Hexagonal Zr2AlO from first principles

Zr2AlO was derived from Ti2AlO (P63/mmc; itself a constructed crystal) by replacing Ti by Zr.

We optimised the atoms and lattice with plane-wave r2SCAN in our DFT code, keeping the symmetry. For comparison we relaxed it with PBEsol (our DFT code).

Computing times, on virtual CPUs of a shared Intel Xeon server
Method | k-points | One run
r2SCAN (our DFT code) | 15×15×3 | 52 s on 1 CPU
PBEsol (our DFT code) | 15×15×3 | 36 s on 1 CPU
mBEEF (VASP) | 15×15×3 | not given
SCAN (VASP) | 15×15×3 | not given
HSE06 (our DFT code) | 12×12×3 | 55 s on 6 CPUs
HSE12 (our DFT code) | 12×12×3 | 65 s on 6 CPUs
One run is the wall time to compute the 8-atom cell from scratch, at fixed geometry with those k-points, plus any analysis of its bands, orbitals and charges, which differs between methods.

The resistivity is only the part that phonons cause in a perfect, ordered crystal, by the Boltzmann equation with harmonic phonons and no thermal expansion. In tests, half of 74 compounds measured 1.1 to 2 times r2SCAN's value, or 1.2 to 2.1 times PBEsol's, in part from their defects. A quarter measured more, carbides often several times as much, and a few about a third less than was computed. Oxides are less sure: in IrO₂, both functionals give only about a quarter of a clean crystal's value. With a mean free path under about 3 nm a real metal's resistivity begins to saturate. That is left out, and may be why PBEsol puts titanium's and vanadium's about 25% high. Vanadium's is 60% high in r2SCAN, which makes its coupling too strong. The mean over directions is the inverse of the mean conductivity, and is near a polycrystal's value.

The crystal is hexagonal (P63/mmc). Its primitive cell in extended XYZ format, in Å:
8
Lattice="3.1337 0 0 -1.5668 2.7139 0 0 0 15.0551" pbc="T T T"
O 0 0 0
O 0 0 7.528
Al 0 1.809 3.764
Al 1.567 0.905 11.291
Zr 0 1.809 8.981
Zr 1.567 0.905 6.074
Zr 1.567 0.905 1.454
Zr 0 1.809 13.601

Property | Method and value
Formation energy (eV/atom) | r2SCAN gives −1.546, PBEsol gives −1.497
Volume per atom (Å³) | r2SCAN gives 16.00, PBEsol gives 15.72
Resistivity from phonons at 300 K (mean over directions), in μΩ cm | r2SCAN gives 68.5, PBEsol gives 86.8
Bulk modulus (GPa) | PBEsol gives 149

It has no band gap in r2SCAN, and the states at the Fermi level are mainly Zr d. It has none in HSE06 or HSE12 either.

At 0 K, r2SCAN finds no imaginary vibration in a supercell of 400 atoms.